Crystal record: Na3LiSr2Se4 (Cm)

This crystal was built from Li2SrSe2 (P-3m1; itself a constructed crystal) by replacing 75% of the Li by Na in an ordered pattern.

r2SCAN: meta-GGA DFT, gave the structure
HSE06: hybrid DFT, relaxed for itself
PBEsol: plane-wave DFT, relaxed for itself

Computing times, on virtual CPUs of a shared AMD EPYC server
Method | k-points | One run
r2SCAN | 6×6×6 | 3.4 min on 1 CPU
PBEsol | 6×6×6 | 2.6 min on 1 CPU
r2SCAN+rVV10 | 6×6×6 | 1.9 min on 1 CPU
RS-DDH | 3×3×3 | 61 s on 2 CPUs
HSE06 | 4×4×4 | 2.6 min on 2 CPUs
One run is the wall time to compute the 10-atom cell from scratch, at fixed geometry with those k-points, plus any analysis of its bands, orbitals and charges, which differs between methods. One run of RS-DDH leaves out the run for its permittivity. Semilocal runs correct the energies, forces and stresses of HSE06 for a coarse k-mesh, and a single run's time leaves them out.

The HSE06 k-mesh is coarse, which can put its gap about 0.05 eV off.

The crystal is monoclinic (Cm). Its primitive cell in extended XYZ format, in Å:
10
Lattice="-4.5355 0 0 0 7.8638 0.0005 2.2677 -3.9324 -7.5138" pbc="T T T"
Na -2.268 -1.268 -4.696
Na 0 2.58 -4.695
Na 0 5.248 -2.827
Li -2.268 1.286 -2.661
Se -2.268 6.645 -1.791
Se 0 2.539 -1.831
Se 0 -2.612 -5.769
Se -2.268 1.305 -5.768
Sr -2.268 3.935 -7.504
Sr -2.268 3.929 -0.024

Property | r2SCAN | HSE06 | PBEsol
Band gap (eV) | 3.18 | 3.44 | 2.47
Formation energy (eV/atom) | −1.704 | −1.612 | −1.457
Volume per atom (Å³) | 26.80 | 26.89 | 26.21
Mean static permittivity | 9.4 | n/a | 10.2
Bulk modulus (GPa) | n/a | 31 | 32
Harmonic-mean electron mass (m_e) | 0.254 | 0.242 | 0.223

In r2SCAN the gap is direct in this ordered cell; the valence edge is mainly Se p; the conduction edge is mainly Na s, Se s and Sr s.

At 0 K, r2SCAN finds no imaginary vibration at the zone centre. Its r2SCAN energy of mixing from Li2SrSe2 and Na2SrSe2 in the P-3m1 structure is +15 meV/atom.